Relaxed structures: P63mc AlN(10-10) on Pnma LaYO3(110)

4 cells of AlN(10-10) on 1 of LaYO3(110), with [1-21-3] along [001]; the film is strained by +3.1% and −3.7% in the plane and +0.4% along its normal. The learned potential PET-MAD placed the film on the substrate, for up to three pairs of terminations. DFT then relaxed up to 6 Å on each side of the interface, with the rest of the substrate held and the rest of the film rigid, and the same atoms of each slab alone.

The strained slab of P63mc AlN(10-10) alone (56 Al and 56 N atoms), relaxed in r2SCAN+rVV10:
112
Lattice="5.8676 0 0 0 10.437 0 0 0 30.24" pbc="T T F"
N 4.725 0.808 6.603
N 3.259 3.418 6.603
N 1.792 6.027 6.603
N 0.325 8.636 6.603
Al 0.35 1.707 6.816
Al 4.751 4.316 6.816
Al 3.284 6.925 6.816
Al 1.817 9.535 6.816
Al 3.433 1.795 7.394
Al 1.966 4.405 7.394
Al 0.499 7.014 7.394
Al 4.9 9.623 7.394
N 1.79 0.804 7.474
N 0.324 3.414 7.474
N 4.724 6.023 7.474
N 3.257 8.632 7.474
Al 1.192 0.466 9.301
N 3.962 2.098 9.257
Al 5.593 3.075 9.301
N 2.496 4.707 9.257
Al 4.126 5.684 9.301
N 1.029 7.316 9.258
Al 2.659 8.293 9.301
N 5.429 9.925 9.257
Al 4.148 0.479 10.168
N 1.032 2.099 10.19
Al 2.682 3.089 10.168
N 5.433 4.708 10.19
Al 1.215 5.698 10.168
N 3.966 7.317 10.19
Al 5.615 8.307 10.168
N 2.499 9.927 10.19
N 4.694 0.793 11.957
Al 0.469 1.777 11.967
N 3.227 3.402 11.957
Al 4.87 4.386 11.967
N 1.761 6.012 11.957
Al 3.403 6.995 11.967
N 0.294 8.621 11.957
Al 1.936 9.605 11.967
N 1.76 0.792 12.891
Al 3.403 1.777 12.881
N 0.293 3.402 12.891
Al 1.936 4.386 12.881
N 4.694 6.011 12.891
Al 0.469 6.996 12.881
N 3.227 8.62 12.891
Al 4.869 9.605 12.881
Al 1.202 0.472 14.664
N 3.961 2.098 14.654
Al 5.603 3.082 14.664
N 2.494 4.707 14.654
Al 4.136 5.691 14.664
N 1.027 7.316 14.654
Al 2.669 8.3 14.664
N 5.428 9.925 14.654
Al 4.136 0.472 15.578
N 1.026 2.097 15.588
Al 2.669 3.082 15.578
N 5.427 4.706 15.588
Al 1.202 5.691 15.578
N 3.96 7.316 15.588
Al 5.603 8.3 15.578
N 2.493 9.925 15.588
N 4.694 0.793 17.351
Al 0.469 1.777 17.361
N 3.227 3.402 17.351
Al 4.87 4.386 17.361
N 1.761 6.012 17.351
Al 3.403 6.995 17.361
N 0.294 8.621 17.351
Al 1.936 9.605 17.361
N 1.76 0.792 18.285
Al 3.403 1.777 18.275
N 0.293 3.402 18.285
Al 1.936 4.386 18.275
N 4.694 6.011 18.285
Al 0.469 6.996 18.275
N 3.227 8.62 18.285
Al 4.869 9.605 18.275
Al 1.211 0.479 20.064
N 3.966 2.101 20.052
Al 5.612 3.088 20.064
N 2.499 4.71 20.052
Al 4.145 5.697 20.064
N 1.033 7.319 20.052
Al 2.678 8.307 20.064
N 5.433 9.929 20.052
Al 4.121 0.464 20.929
Al 2.654 3.074 20.929
Al 1.187 5.683 20.929
Al 5.588 8.292 20.929
N 1.027 2.098 20.972
N 5.428 4.707 20.972
N 3.961 7.316 20.972
N 2.494 9.926 20.972
N 4.723 0.806 22.765
Al 0.498 1.795 22.833
N 3.256 3.415 22.765
Al 4.898 4.404 22.833
N 1.789 6.024 22.765
Al 3.431 7.013 22.833
N 0.322 8.634 22.765
Al 1.964 9.623 22.833
Al 3.285 1.709 23.418
Al 1.818 4.318 23.418
Al 0.351 6.928 23.418
Al 4.752 9.537 23.418
N 1.791 0.81 23.62
N 0.325 3.419 23.62
N 4.725 6.029 23.62
N 3.258 8.638 23.62
